Relaxed structures from a DFT study of the gas-phase protolysis Al(CH3CH(CH3)O)(CH3)2 + HCOOH → Al(CH3CH(CH3)O)(HCOO)(CH3) + CH4

They can include metastable forms and fragments. Learned potentials proposed many of the starting structures.

A free molecule (1 Al, 5 C, 11 H and 3 O atoms, singlet), relaxed in ωB97X-D3(BJ):
20
pbc="F F F"
Al -0.834 1.132 -0.283
C -1.017 2.777 -1.279
H -0.79 2.622 -2.347
H -0.32 3.547 -0.909
H -2.037 3.189 -1.212
C 0.747 -2.097 -0.547
H -0.294 -2.129 -0.906
H 1.409 -1.962 -1.418
H 0.981 -3.066 -0.076
C 0.942 -0.946 0.436
H 0.264 -1.105 1.299
C 2.371 -0.876 0.963
H 2.648 -1.808 1.482
H 3.071 -0.717 0.128
H 2.48 -0.037 1.667
O 0.626 0.283 -0.195
O -2.366 -0.048 -0.377
C -2.601 0.279 0.824
H -3.478 -0.122 1.361
O -1.802 1.084 1.39

The reactants' complex (1 Al, 6 C, 15 H and 3 O atoms, singlet), relaxed in ωB97X-D3(BJ):
25
pbc="F F F"
Al 1.076 0.516 -0.289
C 2.688 0.934 -1.303
H 2.521 0.831 -2.389
H 3.043 1.964 -1.121
H 3.52 0.257 -1.041
C 1.148 0.799 1.691
H 0.251 0.585 2.304
H 1.869 0.022 2.008
H 1.59 1.749 2.042
C -2.058 -0.912 0.129
H -1.929 0.031 0.686
H -2.453 -0.673 -0.872
H -2.808 -1.514 0.667
C -0.728 -1.657 0
H -0.341 -1.84 1.025
C -0.91 -3.01 -0.683
H 0.06 -3.522 -0.771
H -1.601 -3.656 -0.118
H -1.313 -2.866 -1.699
O 0.201 -0.896 -0.732
O -0.153 1.955 -0.926
C -0.876 2.694 -0.272
H -1.553 3.414 -0.761
O -0.943 2.73 1.031
H -0.302 2.067 1.398
